Relaxed point defects in Sb4Se3S3 (Pmc21)

Each is one defect in a periodic cell, named by the atoms that it adds and removes. Nearby atoms may have rearranged, and its site needn't be the most stable one. Unless it was free, the lattice is the bulk crystal's, which may come from another functional.

P in place of one Se atom (PS18Sb24Se17, charge -1), relaxed in r2SCAN+rVV10:
60
Lattice="0 11.4071 0 0 0 11.6107 11.7391 0 0" pbc="T T T"
Se -0.001 7.058 0.274
Se 3.909 7.052 0.279
Se 7.833 7.05 0.279
S 1.985 2.238 0.995
S 9.818 2.238 0.994
S 5.902 2.252 1.023
Sb 1.959 9.013 1.375
Sb 5.878 9.002 1.37
Sb 9.799 9.019 1.38
Se 0.008 10.863 2.125
Se 3.918 10.853 2.122
Se 7.827 10.854 2.124
S 1.96 5.067 3.011
S 5.883 5.093 2.984
S 9.796 5.078 3.015
Sb 0.003 3.337 3.699
Sb 3.91 3.359 3.681
Sb 7.843 3.367 3.678
S 0.024 7.852 3.903
S 3.918 7.875 3.966
S 7.874 7.881 3.973
Se 5.877 1.425 4.742
Se 1.966 1.413 4.762
Se 9.773 1.409 4.766
Sb 1.952 6.617 5.018
Sb 9.824 6.621 5.027
Sb 5.885 6.52 5.057
Sb 3.893 10.364 5.748
Sb 7.803 10.358 5.744
Sb 11.723 10.544 5.836
Se 3.932 4.416 6.038
Se 7.808 4.407 6.042
Se 0 4.346 6.078
S 1.932 9.164 6.836
S 9.749 9.176 6.845
S 5.832 9.144 6.853
Sb 5.858 2.447 7.126
Sb 1.849 2.265 7.241
Sb 9.872 2.266 7.243
Se 3.919 0.554 7.906
Se 7.8 0.556 7.899
P 11.733 0.582 7.926
S 1.953 6.337 8.809
S 5.867 6.33 8.822
S 9.776 6.337 8.817
Sb 3.901 8.064 9.485
Sb 7.816 8.061 9.484
Sb 11.733 8.073 9.485
S 3.901 3.544 9.769
S 7.793 3.54 9.774
S 11.717 3.537 9.76
Se 1.959 10.016 10.561
Se 5.871 10.001 10.567
Se 9.79 10.019 10.564
Sb 1.946 4.804 10.836
Sb 9.759 4.799 10.838
Sb 5.85 4.803 10.858
Sb 0.022 0.971 11.51
Sb 3.938 1.008 11.547
Sb 7.848 1.007 11.547

P in place of one Se atom (PS18Sb24Se17, charge +1), relaxed in r2SCAN+rVV10:
60
Lattice="0 11.4071 0 0 0 11.6107 11.7391 0 0" pbc="T T T"
Se 7.792 7.043 0.293
Se 3.872 7.062 0.28
Se 11.705 7.055 0.294
S 1.983 2.242 0.942
S 5.872 2.284 1.011
S 9.771 2.278 1.019
Sb 1.929 9.027 1.359
Sb 5.819 9.029 1.365
Sb 9.734 9.037 1.351
Se 3.886 10.868 2.084
Se 7.791 10.877 2.137
Se 11.704 10.868 2.118
S 2.021 5.007 2.926
S 5.979 5.132 3.069
Sb 0.382 2.948 3.471
Sb 4.128 3.462 3.609
S 10.154 4.932 3.691
Sb 7.954 3.23 3.825
S 4.074 7.9 4.006
S 7.876 7.919 3.973
S 11.656 7.902 4.049
Se 2.096 1.298 4.711
Se 5.934 1.446 4.757
Se 9.84 1.365 4.773
Sb 1.617 6.269 5.063
Sb 5.897 6.646 5.104
P 11.363 4.438 5.405
Sb 9.706 7.058 5.387
Sb 3.919 10.067 5.547
Sb 0.12 10.427 5.731
Sb 7.77 10.566 5.724
Se 3.91 4.364 6.037
Se 7.83 4.281 6.197
S 1.964 9.09 6.83
S 9.753 9.3 6.839
S 5.864 9.218 6.872
Sb 2.031 2.215 7.174
Sb 5.834 2.452 7.199
Sb 9.798 2.492 7.151
Se 3.901 0.535 7.838
Se 0.034 0.522 7.916
Se 7.854 0.637 7.929
S 1.901 6.346 8.787
S 9.747 6.34 8.826
S 5.837 6.351 8.807
Sb 3.879 8.077 9.486
Sb 7.783 8.059 9.511
Sb 11.702 8.059 9.504
S 3.848 3.549 9.744
S 11.673 3.531 9.731
S 7.773 3.536 9.761
Se 1.925 10.024 10.569
Se 5.834 10.02 10.55
Se 9.744 10.041 10.561
Sb 1.89 4.821 10.808
Sb 5.813 4.812 10.829
Sb 9.744 4.781 10.838
Sb 3.955 1.012 11.487
Sb 11.706 1 11.529
Sb 7.825 1.024 11.562

P in place of one Se atom (PS18Sb24Se17, atomic moments summing to 0.7 μB), loosely relaxed in r2SCAN+rVV10:
60
Lattice="0 11.4071 0 0 0 11.6107 11.7391 0 0" pbc="T T T"
Se 0.008 7.063 0.281
Se 3.911 7.062 0.283
Se 7.831 7.088 0.285
S 2 2.269 1.025
S 5.924 2.271 1.019
S 9.809 2.266 1.017
Sb 1.972 9.033 1.361
Sb 5.899 9.029 1.363
Sb 9.789 9.028 1.363
Se 0.008 10.875 2.134
Se 3.926 10.873 2.132
Se 7.837 10.87 2.119
S 5.934 5.123 2.985
S 9.737 5.108 3.005
S 1.942 4.95 3.05
Sb 7.819 3.521 3.623
Sb 0.108 3.076 3.774
Sb 3.773 3.059 3.773
S 0.027 7.835 3.918
S 3.898 7.835 3.911
S 7.845 7.946 3.991
Se 5.865 1.328 4.76
Se 9.776 1.331 4.765
P 1.951 1.431 4.812
Sb 1.958 6.535 4.988
Sb 5.856 6.591 4.983
Sb 9.796 6.598 5.002
Sb 7.81 10.337 5.726
Sb 0.013 10.445 5.725
Sb 3.877 10.451 5.72
Se 3.939 4.33 6.077
Se 11.703 4.332 6.086
Se 7.82 4.371 6.097
S 1.937 9.186 6.823
S 5.82 9.177 6.827
S 9.784 9.18 6.832
Sb 1.955 2.444 7.142
Sb 5.881 2.365 7.139
Sb 9.765 2.37 7.14
Se 7.822 0.539 7.918
Se 0.016 0.579 7.907
Se 3.892 0.576 7.905
S 1.954 6.335 8.805
S 5.87 6.345 8.823
S 9.779 6.344 8.826
Sb 3.907 8.061 9.487
Sb 7.818 8.067 9.483
Sb 11.732 8.065 9.487
S 3.906 3.549 9.785
S 7.801 3.549 9.771
S 11.698 3.549 9.782
Se 1.965 10.04 10.565
Se 5.867 10.029 10.563
Se 9.802 10.034 10.563
Sb 1.939 4.824 10.844
Sb 5.853 4.809 10.861
Sb 9.766 4.804 10.86
Sb 7.856 1.027 11.539
Sb 0.024 1.019 11.563
Sb 3.954 1.023 11.56

Co in place of one Sb atom (CoS18Sb23Se18), loosely relaxed in r2SCAN+rVV10:
60
Lattice="0 11.4071 0 0 0 11.6107 11.7391 0 0" pbc="T T T"
Se 0.003 7.017 0.29
Se 3.932 7.05 0.26
Se 7.819 7.043 0.263
S 2.02 2.243 1.017
S 5.91 2.238 0.989
S 9.808 2.237 1.033
Sb 5.887 9.005 1.345
Sb 1.99 9.012 1.362
Sb 9.789 9.006 1.363
Se 0.011 10.835 2.122
Se 7.834 10.847 2.098
Se 3.925 10.851 2.085
S 5.856 5.074 2.92
S 1.593 4.808 3.248
S 10.14 4.824 3.25
Sb 3.752 3.333 3.646
Sb 7.977 3.338 3.645
S 3.794 7.785 3.9
S 7.939 7.778 3.924
S 0.005 7.885 4.01
Co 11.732 3.429 4.079
Se 5.878 1.36 4.695
Se 1.668 1.749 4.682
Se 10.04 1.763 4.678
Sb 5.872 6.484 4.912
Sb 1.928 6.593 5.094
Sb 9.815 6.585 5.108
Sb 3.889 10.406 5.657
Sb 7.822 10.422 5.684
Sb 11.716 10.338 5.752
Se 3.93 4.361 6.039
Se 7.783 4.378 6.032
Se 11.724 4.361 6.181
S 5.838 9.2 6.7
S 1.917 9.17 6.843
S 9.757 9.159 6.852
Sb 5.85 2.363 7.089
Sb 1.9 2.536 7.209
Sb 9.807 2.545 7.218
Se 3.853 0.573 7.791
Se 7.871 0.584 7.81
Se 11.721 0.643 7.867
S 1.955 6.297 8.838
S 5.872 6.322 8.796
S 9.778 6.292 8.837
Sb 3.894 8.044 9.469
Sb 7.83 8.033 9.47
Sb 11.733 8.031 9.501
S 3.889 3.518 9.767
S 7.817 3.512 9.767
S 11.721 3.514 9.828
Se 1.949 9.994 10.549
Se 5.878 9.982 10.543
Se 9.807 10.002 10.559
Sb 5.857 4.783 10.826
Sb 1.949 4.784 10.888
Sb 9.759 4.788 10.888
Sb 3.946 1.018 11.512
Sb 7.865 1.008 11.525
Sb 0.03 0.997 11.57

Co in place of one Sb atom (CoS18Sb23Se18, charge +2, atomic moments summing to 1.8 μB), loosely relaxed in r2SCAN+rVV10:
60
Lattice="0 11.4071 0 0 0 11.6107 11.7391 0 0" pbc="T T T"
Sb 11.732 0.983 0.013
Se 0.015 7.036 0.256
Se 3.982 7.024 0.276
Se 7.788 7.109 0.271
S 6.004 2.161 0.961
S 9.833 2.251 1.048
S 1.846 2.331 1.215
Sb 1.979 8.926 1.364
Sb 5.959 9.003 1.412
Sb 9.803 8.984 1.387
S 0.804 3.837 2.145
Se 0.031 10.784 2.141
Se 7.894 10.837 2.097
Se 3.898 10.819 2.179
S 5.973 5.096 2.983
S 10.062 4.918 3.282
Sb 7.933 3.46 3.635
Sb 3.974 3.296 3.752
S 3.862 7.781 3.935
S 0.125 7.776 3.988
S 7.94 7.824 4.01
Co 11.622 3.358 4.056
Se 5.768 1.521 4.673
Se 9.917 1.521 4.695
Se 1.685 1.78 4.71
Sb 5.909 6.556 5.027
Sb 9.898 6.577 5.196
Sb 2 7.093 5.444
Sb 7.824 10.31 5.623
Sb 3.975 10.486 5.709
Sb 11.623 10.683 5.699
Se 3.885 4.447 6.053
Se 7.828 4.373 6.075
Se 0.003 4.411 6.156
S 5.844 9.188 6.767
S 1.968 9.26 6.831
S 9.76 9.291 6.81
Sb 9.722 2.476 7.146
Sb 5.798 2.474 7.167
Sb 1.865 2.638 7.204
Se 7.753 0.625 7.73
Se 3.853 0.641 7.818
Se 0.013 0.659 7.914
S 1.992 6.341 8.798
S 5.918 6.257 8.783
S 9.762 6.294 8.827
Sb 7.894 7.881 9.406
Sb 3.877 8.004 9.482
Sb 0.007 8.144 9.529
S 3.926 3.497 9.757
S 7.869 3.46 9.768
S 11.735 3.542 9.805
Se 1.975 9.945 10.554
Se 9.815 9.972 10.575
Se 5.825 10.167 10.645
Sb 5.865 4.734 10.814
Sb 1.996 4.815 10.819
Sb 9.793 4.727 10.901
Sb 7.969 0.994 11.488
Sb 4.207 0.727 11.555

Co in place of one Sb atom (CoS18Sb23Se18, charge +4), loosely relaxed in r2SCAN+rVV10:
60
Lattice="0 11.4071 0 0 0 11.6107 11.7391 0 0" pbc="T T T"
Sb 3.934 0.758 0.046
Se 7.668 7.273 0.249
Se 3.822 7.023 0.285
Se 11.554 7.003 0.297
S 9.633 2.18 0.876
S 5.781 2.21 0.965
Sb 1.783 8.877 1.365
Sb 5.758 9.069 1.449
Sb 9.558 9.068 1.368
S 1.066 3.047 1.914
Se 7.692 10.898 2.066
Se 11.709 10.858 2.121
Se 3.703 10.817 2.263
S 1.733 4.62 3.018
S 6.095 5.119 2.988
S 10.272 4.823 3.164
Sb 8.166 3.402 3.501
Sb 3.96 3.268 3.723
S 8.074 7.797 3.948
Co 0.182 3.343 3.996
S 3.889 7.733 3.989
S 0.171 7.811 4.007
Se 10.28 1.631 4.303
Se 5.96 1.336 4.75
Se 1.905 1.707 4.754
Sb 5.916 6.472 5.011
Sb 10.011 6.465 5.128
Sb 8.13 10.049 5.347
Sb 2.043 7.042 5.468
Sb 4.336 10.745 5.631
Sb 0.054 10.295 5.716
Se 7.986 4.248 6.016
Se 0.111 4.294 6.135
Se 4.07 4.379 6.087
S 6.167 9.353 6.683
Sb 10.037 2.321 6.775
S 9.888 9.08 6.843
S 1.895 9.13 6.916
Sb 6.114 2.44 7.167
Sb 2.148 2.506 7.262
Se 8.209 0.715 7.703
Se 0.122 0.615 7.822
Se 4.036 0.578 7.918
S 9.595 6.235 8.819
S 5.8 6.252 8.788
S 1.82 6.354 8.834
Sb 7.699 7.808 9.308
Sb 11.627 8.05 9.515
Sb 3.721 8.068 9.533
S 11.584 3.569 9.728
S 7.63 3.463 9.773
S 3.748 3.556 9.817
Se 1.813 9.909 10.54
Se 9.72 10.193 10.566
Se 5.553 10.216 10.682
Sb 9.659 4.648 10.887
Sb 5.671 4.732 10.884
Sb 1.758 4.866 10.856
Sb 7.673 1.111 11.342
Sb 11.423 0.676 11.451

Co in place of one Sb atom (CoS18Sb23Se18, charge -2, atomic moments summing to 1.9 μB), loosely relaxed in r2SCAN+rVV10:
60
Lattice="0 11.4071 0 0 0 11.6107 11.7391 0 0" pbc="T T T"
Sb 7.837 0.964 0.038
Se 0.044 7.089 0.375
Se 3.887 7.084 0.372
Se 7.838 7.175 0.351
S 1.974 2.622 0.456
S 5.922 2.307 1.065
S 9.783 2.29 1.053
Sb 5.811 8.99 1.349
Sb 1.972 9.191 1.34
Sb 9.886 9.016 1.361
Se 0.035 10.998 2.115
Se 3.903 10.99 2.123
Se 7.84 10.837 2.156
S 1.951 5.071 3.073
S 5.871 5.104 3.078
S 9.786 5.107 3.08
Sb 0.008 3.326 3.709
Sb 3.891 3.311 3.711
Sb 7.819 3.389 3.695
S 0.033 7.89 4.004
S 3.92 7.88 3.99
S 7.845 7.889 4.023
Se 1.954 1.45 4.769
Se 5.865 1.413 4.756
Se 9.771 1.418 4.77
Sb 1.97 6.617 5.078
Sb 5.89 6.617 5.096
Sb 9.786 6.61 5.103
Sb 3.882 10.408 5.708
Sb 11.703 10.388 5.71
Sb 7.794 10.46 5.768
Se 3.922 4.341 6.112
Se 11.717 4.348 6.117
Se 7.826 4.412 6.095
S 1.917 9.194 6.828
S 5.807 9.206 6.842
S 9.756 9.202 6.85
Sb 5.833 2.419 7.206
Sb 9.785 2.416 7.211
Sb 1.935 2.454 7.267
Se 0.002 0.583 7.891
Se 3.887 0.588 7.889
Se 7.813 0.554 7.964
S 5.858 6.348 8.863
S 9.808 6.317 8.884
S 1.964 6.018 9.058
Sb 0.091 7.786 9.509
Sb 3.813 7.81 9.508
Sb 7.825 8.213 9.586
S 4.2 3.36 9.675
S 11.461 3.369 9.73
S 7.809 3.576 9.778
Co 1.967 3.868 9.997
Se 5.856 10.034 10.568
Se 9.809 10.035 10.579
Se 1.983 10.148 10.56
Sb 5.854 4.74 10.878
Sb 9.765 4.716 10.909
Sb 11.716 1.086 11.432
Sb 3.973 1.085 11.469

Co in place of one Sb atom (CoS18Sb23Se18, charge -4), loosely relaxed in r2SCAN+rVV10:
60
Lattice="0 11.4071 0 0 0 11.6107 11.7391 0 0" pbc="T T T"
S 1.987 2.559 0.087
Se 0.065 7.08 0.401
Se 3.885 7.091 0.366
Se 7.822 7.186 0.359
S 5.929 2.331 1.032
S 9.75 2.363 0.99
Sb 5.804 8.997 1.307
Sb 1.961 9.259 1.316
Sb 9.877 9.168 1.446
Se 0.023 11.076 1.986
Se 3.902 11.062 2.017
Se 7.844 10.921 2.105
S 1.963 5.048 3.143
S 5.901 5.162 3.057
S 9.744 5.164 3.08
Sb 7.783 3.456 3.704
Sb 3.768 3.235 3.792
Sb 0.097 3.315 3.825
S 0.052 7.826 3.984
S 3.901 7.907 3.951
S 7.844 7.911 4.084
Se 5.902 1.443 4.756
Se 1.918 1.522 4.763
Se 9.761 1.518 4.865
Sb 11.08 10.13 4.859
Sb 5.861 6.556 5.115
Sb 9.735 6.474 5.165
Sb 2.049 6.746 5.253
Sb 7.94 10.178 5.647
Sb 3.856 10.189 5.751
Se 3.969 4.364 6.147
Se 7.812 4.507 6.104
Se 11.72 4.425 6.202
S 2.125 8.953 6.889
S 5.798 9.127 6.89
S 9.797 9.169 6.901
Sb 5.826 2.307 7.204
Sb 9.812 2.315 7.339
Sb 1.923 2.625 7.604
Se 7.834 0.51 7.919
Se 3.855 0.603 7.929
Se 0.088 0.66 8.027
S 1.985 5.949 8.929
S 5.867 6.359 8.897
S 9.812 6.319 8.954
Sb 0.106 7.729 9.537
Sb 3.825 7.791 9.459
Sb 7.884 8.226 9.578
S 4.167 3.497 9.717
S 11.535 3.576 9.846
S 7.817 3.675 9.842
Co 1.996 3.921 9.964
Se 5.843 9.969 10.5
Se 9.847 9.972 10.545
Se 1.977 10.212 10.52
Sb 11.704 1.116 10.99
Sb 5.843 4.856 10.964
Sb 9.73 4.785 11.104
Sb 4.069 1.061 11.287
Sb 7.854 1.102 11.584

Co in place of one Sb atom (CoS18Sb23Se18, charge -3, atomic moments summing to 1.2 μB), loosely relaxed in r2SCAN+rVV10:
60
Lattice="0 11.4071 0 0 0 11.6107 11.7391 0 0" pbc="T T T"
Sb 7.836 0.984 0.054
S 1.978 2.581 0.337
Se 3.861 7.048 0.349
Se 7.827 7.128 0.306
Se 0.062 7.046 0.354
S 5.931 2.289 1.091
S 9.767 2.276 1.075
Sb 5.798 8.962 1.339
Sb 9.887 8.973 1.346
Sb 1.966 9.177 1.323
Se 7.835 10.796 2.135
Se 3.936 10.938 2.086
Se 11.724 10.94 2.084
S 1.947 5.02 3.075
S 5.92 5.164 3.052
S 9.745 5.161 3.064
Sb 7.822 3.521 3.671
Sb 0.065 3.222 3.765
Sb 3.816 3.196 3.763
S 0.044 7.889 3.989
S 3.909 7.879 3.97
S 7.853 7.955 4.06
Se 1.948 1.387 4.495
Se 5.862 1.386 4.78
Se 9.774 1.396 4.801
Sb 1.973 6.6 5.052
Sb 5.886 6.627 5.069
Sb 9.801 6.617 5.092
Sb 3.868 10.483 5.745
Sb 7.792 10.452 5.773
Sb 11.719 10.456 5.762
Se 3.918 4.336 6.12
Se 7.825 4.438 6.109
Se 11.721 4.354 6.123
S 1.923 9.212 6.843
S 5.788 9.235 6.846
S 9.774 9.233 6.864
Sb 5.833 2.417 7.211
Sb 9.798 2.413 7.227
Sb 1.943 2.617 7.553
Se 0.014 0.615 7.942
Se 3.877 0.622 7.932
Se 7.817 0.562 7.976
S 1.967 6.004 8.944
S 5.821 6.31 8.854
S 9.83 6.279 8.874
Sb 0.107 7.746 9.479
Sb 3.808 7.78 9.477
Sb 7.833 8.227 9.574
S 4.225 3.342 9.724
S 11.448 3.36 9.787
S 7.81 3.591 9.809
Co 1.974 3.798 9.846
Se 5.857 9.981 10.539
Se 9.8 9.974 10.554
Se 1.978 10.146 10.552
Sb 5.856 4.778 10.91
Sb 9.758 4.752 10.943
Sb 4.003 1.082 11.428
Sb 11.7 1.084 11.4

Co in place of one Sb atom (CoS18Sb23Se18, charge -1, atomic moments summing to 2.7 μB), relaxed in r2SCAN+rVV10:
60
Lattice="0 11.4071 0 0 0 11.6107 11.7391 0 0" pbc="T T T"
Se 7.841 7.15 0.345
Se 3.925 7.09 0.383
Se 11.735 7.112 0.39
S 1.977 2.647 0.656
S 5.901 2.3 1.005
S 9.799 2.277 1.005
Sb 5.831 9.004 1.37
Sb 9.856 9.045 1.385
Sb 1.965 9.151 1.377
Se 0.04 10.984 2.098
Se 3.899 10.978 2.104
Se 7.829 10.891 2.156
S 5.867 5.083 3.042
S 9.792 5.082 3.039
S 1.957 5.095 3.051
Sb 7.827 3.323 3.697
Sb 3.934 3.369 3.667
Sb 11.728 3.37 3.676
S 0.021 7.869 3.999
S 3.934 7.865 3.992
S 7.842 7.852 3.987
Se 1.956 1.39 4.741
Se 5.873 1.407 4.733
Se 9.77 1.408 4.744
Sb 1.97 6.593 5.081
Sb 5.889 6.595 5.084
Sb 9.785 6.587 5.081
Sb 3.886 10.368 5.713
Sb 7.797 10.389 5.741
Sb 11.706 10.357 5.712
Se 3.902 4.327 6.09
Se 11.735 4.336 6.094
Se 7.825 4.352 6.088
S 9.735 9.146 6.836
S 1.917 9.161 6.834
S 5.826 9.152 6.834
Sb 1.937 2.37 7.146
Sb 5.833 2.385 7.165
Sb 9.787 2.384 7.178
Se 3.899 0.541 7.889
Se 7.815 0.545 7.909
Se 11.728 0.535 7.889
S 9.805 6.349 8.885
S 5.864 6.363 8.861
S 1.958 6.14 9.134
Sb 0.075 7.909 9.554
Sb 3.823 7.921 9.554
Sb 7.809 8.154 9.563
S 4.072 3.437 9.69
S 11.58 3.423 9.738
S 7.811 3.564 9.752
Co 1.988 4.18 10.402
Se 5.845 10.045 10.587
Se 1.976 10.062 10.57
Se 9.817 10.055 10.595
Sb 5.854 4.763 10.849
Sb 9.78 4.735 10.861
Sb 3.954 1.115 11.49
Sb 11.719 1.116 11.452
Sb 7.839 0.93 11.596

Co in place of one Sb atom (CoS18Sb23Se18, charge +1, atomic moments summing to 0.8 μB), loosely relaxed in r2SCAN+rVV10:
60
Lattice="0 11.4071 0 0 0 11.6107 11.7391 0 0" pbc="T T T"
Se 0.008 7.015 0.295
Se 3.931 7.025 0.271
Se 7.827 7.038 0.277
S 2.017 2.249 1.029
S 9.809 2.241 1.044
S 5.912 2.256 1.001
Sb 5.889 9.001 1.344
Sb 1.981 9.023 1.35
Sb 9.806 9.008 1.353
Se 3.925 10.849 2.095
Se 7.84 10.837 2.104
Se 0.021 10.845 2.154
S 5.872 5.078 2.972
S 1.557 4.799 3.276
S 10.141 4.842 3.297
Sb 3.736 3.321 3.67
Sb 7.953 3.362 3.651
S 3.768 7.762 3.92
S 7.928 7.778 3.957
S 11.727 7.896 4.018
Co 11.716 3.481 4.15
Se 10.071 1.78 4.638
Se 5.87 1.377 4.688
Se 1.639 1.786 4.699
Sb 5.862 6.48 4.97
Sb 1.888 6.622 5.098
Sb 9.809 6.61 5.161
Sb 3.907 10.398 5.623
Sb 7.842 10.373 5.623
Sb 11.727 10.351 5.73
Se 3.924 4.366 6.071
Se 7.783 4.376 6.068
Se 11.71 4.388 6.215
S 5.865 9.227 6.713
S 1.937 9.143 6.817
S 9.769 9.16 6.842
Sb 5.846 2.384 7.076
Sb 9.786 2.445 7.193
Sb 1.905 2.533 7.241
Se 3.843 0.569 7.771
Se 7.882 0.575 7.794
Se 11.725 0.614 7.889
S 1.947 6.297 8.831
S 5.879 6.324 8.775
S 9.787 6.301 8.834
Sb 3.9 8.036 9.484
Sb 7.828 8.033 9.483
Sb 11.735 8.034 9.512
S 7.837 3.504 9.746
S 3.887 3.517 9.758
S 11.715 3.497 9.822
Se 1.965 9.997 10.538
Se 5.877 9.974 10.54
Se 9.799 10.003 10.553
Sb 5.865 4.789 10.802
Sb 1.946 4.783 10.875
Sb 9.765 4.785 10.875
Sb 3.943 1.03 11.526
Sb 7.867 1.021 11.539
Sb 0.026 0.991 11.578

Co in place of one Sb atom (CoS18Sb23Se18, charge +3, atomic moments summing to 2.6 μB), loosely relaxed in r2SCAN+rVV10:
60
Lattice="0 11.4071 0 0 0 11.6107 11.7391 0 0" pbc="T T T"
Se 0.393 6.392 0.172
Se 7.773 7.092 0.325
Se 3.892 7.13 0.399
S 1.765 2.642 0.663
S 5.833 2.138 0.939
S 9.726 2.382 1.038
Sb 5.876 8.899 1.403
Sb 1.905 9.2 1.452
Sb 9.896 9.221 1.512
Se 7.92 10.848 1.936
Se 3.826 10.92 2.148
Se 0.005 11.076 2.101
S 1.981 5.124 3.043
S 5.874 5.112 3.018
S 9.806 5.115 3.053
Sb 7.871 3.338 3.711
Sb 0.023 3.402 3.666
Sb 3.942 3.37 3.65
S 0.039 7.897 4
S 3.94 7.93 3.997
S 7.857 7.902 3.974
Se 1.987 1.39 4.713
Se 5.895 1.418 4.718
Se 9.801 1.423 4.7
Sb 5.89 6.615 5.039
Sb 1.989 6.612 5.057
Sb 9.802 6.624 5.069
Sb 0.035 10.335 5.727
Sb 7.837 10.352 5.718
Sb 3.918 10.342 5.793
Se 0.016 4.386 6.095
Se 3.935 4.38 6.05
Se 7.839 4.396 6.103
S 1.958 9.16 6.907
S 5.885 9.153 6.892
S 9.782 9.16 6.859
Sb 1.971 2.379 7.096
Sb 5.928 2.39 7.124
Sb 9.83 2.391 7.115
Se 0.019 0.578 7.889
Se 7.854 0.575 7.889
Se 3.939 0.602 7.954
S 9.662 6.255 8.84
S 5.864 6.371 8.939
S 2.418 5.523 9.011
Sb 7.878 7.989 9.448
Sb 11.64 7.749 9.621
Sb 3.922 8.149 9.634
S 11.456 3.47 9.736
S 3.519 4.008 9.777
S 7.675 3.594 9.881
Se 10.037 9.675 10.5
Se 1.907 10.049 10.596
Se 5.781 10.048 10.597
Co 1.577 4.396 10.829
Sb 9.738 4.718 11.007
Sb 5.862 5.086 11.087
Sb 7.812 1.304 11.35
Sb 3.95 0.691 11.432
Sb 11.632 1.263 11.357

Ni in place of one Sb atom (NiS18Sb23Se18, charge -1, atomic moments summing to 1.7 μB), loosely relaxed in r2SCAN+rVV10:
60
Lattice="0 11.4071 0 0 0 11.6107 11.7391 0 0" pbc="T T T"
Se 0.006 7.018 0.282
Se 3.937 7.057 0.268
Se 7.818 7.051 0.269
S 2.03 2.229 1.019
S 5.91 2.224 0.991
S 9.807 2.227 1.033
Sb 1.996 9.004 1.371
Sb 5.894 8.998 1.361
Sb 9.795 9.001 1.37
Se 0.011 10.833 2.119
Se 3.927 10.848 2.092
Se 7.84 10.844 2.105
S 5.869 5.069 2.917
S 1.715 4.875 3.118
S 10.005 4.889 3.12
Sb 3.737 3.326 3.638
Sb 7.977 3.336 3.637
S 3.839 7.821 3.888
S 7.901 7.829 3.919
S 0.001 7.859 3.961
Ni 11.727 3.489 4.051
Se 5.863 1.314 4.729
Se 1.759 1.641 4.695
Se 9.948 1.643 4.694
Sb 5.874 6.518 4.892
Sb 9.799 6.549 5.021
Sb 1.943 6.557 5.006
Sb 3.882 10.447 5.707
Sb 7.807 10.462 5.726
Sb 11.71 10.36 5.794
Se 3.927 4.363 6.026
Se 7.781 4.369 6.026
Se 11.721 4.447 6.296
S 5.827 9.181 6.711
S 1.904 9.153 6.852
S 9.76 9.153 6.855
Sb 5.849 2.305 7.122
Sb 1.889 2.57 7.143
Sb 9.815 2.577 7.141
Se 3.857 0.562 7.86
Se 7.849 0.571 7.877
Se 11.722 0.663 7.87
S 5.875 6.32 8.813
S 1.972 6.301 8.856
S 9.767 6.297 8.85
Sb 0.001 8.026 9.487
Sb 3.903 8.047 9.471
Sb 7.838 8.038 9.471
S 3.894 3.519 9.775
S 7.813 3.515 9.775
S 11.725 3.517 9.861
Se 1.947 9.993 10.557
Se 5.883 9.988 10.561
Se 9.815 10.003 10.565
Sb 5.86 4.768 10.837
Sb 1.955 4.787 10.907
Sb 9.759 4.791 10.903
Sb 3.952 0.998 11.512
Sb 7.864 0.992 11.528
Sb 0.035 0.997 11.57

Ni in place of one Sb atom (NiS18Sb23Se18, charge +1), relaxed in r2SCAN+rVV10:
60
Lattice="0 11.4071 0 0 0 11.6107 11.7391 0 0" pbc="T T T"
Se 0.071 7.127 0.349
Se 7.83 7.155 0.33
Se 3.837 7.045 0.389
S 1.891 2.424 0.6
S 5.824 2.354 0.93
S 9.716 2.31 1.076
Sb 5.82 8.946 1.405
Sb 1.862 9.097 1.425
Sb 9.8 9.118 1.445
Se 7.769 10.878 1.958
Se 3.9 10.94 2.144
Se 11.708 10.996 2.097
S 1.969 5.095 2.978
S 5.888 5.103 3.014
S 9.809 5.104 3.043
Sb 3.96 3.355 3.599
Sb 7.871 3.344 3.703
Sb 0.019 3.375 3.663
S 0.032 7.908 3.972
S 3.955 7.914 3.971
S 7.858 7.898 3.983
Se 1.974 1.387 4.698
Se 5.89 1.426 4.727
Se 9.792 1.444 4.754
Sb 1.995 6.588 5
Sb 5.889 6.604 5.049
Sb 9.804 6.612 5.063
Sb 0.009 10.358 5.73
Sb 7.813 10.389 5.749
Sb 3.896 10.366 5.78
Se 3.912 4.347 5.986
Se 0.022 4.368 6.07
Se 7.836 4.396 6.088
S 1.931 9.157 6.869
S 5.854 9.151 6.868
S 9.754 9.159 6.852
Sb 1.951 2.401 7.092
Sb 5.875 2.405 7.136
Sb 9.802 2.417 7.175
Se 0.009 0.581 7.884
Se 3.918 0.593 7.915
Se 7.826 0.597 7.905
S 9.786 6.347 8.932
S 5.889 6.367 8.937
S 2.609 5.2 9.011
Sb 7.803 8.017 9.458
Sb 3.955 8.055 9.641
Sb 11.53 8.159 9.639
S 3.911 3.821 9.755
S 11.577 3.481 9.875
S 7.819 3.678 9.904
Ni 1.896 3.79 10.52
Se 5.766 9.914 10.529
Se 9.782 9.971 10.525
Se 1.965 10.14 10.625
Sb 9.816 4.798 11.035
Sb 5.901 5.009 11.127
Sb 11.595 1.108 11.397
Sb 3.818 0.774 11.494
Sb 7.762 1.268 11.484
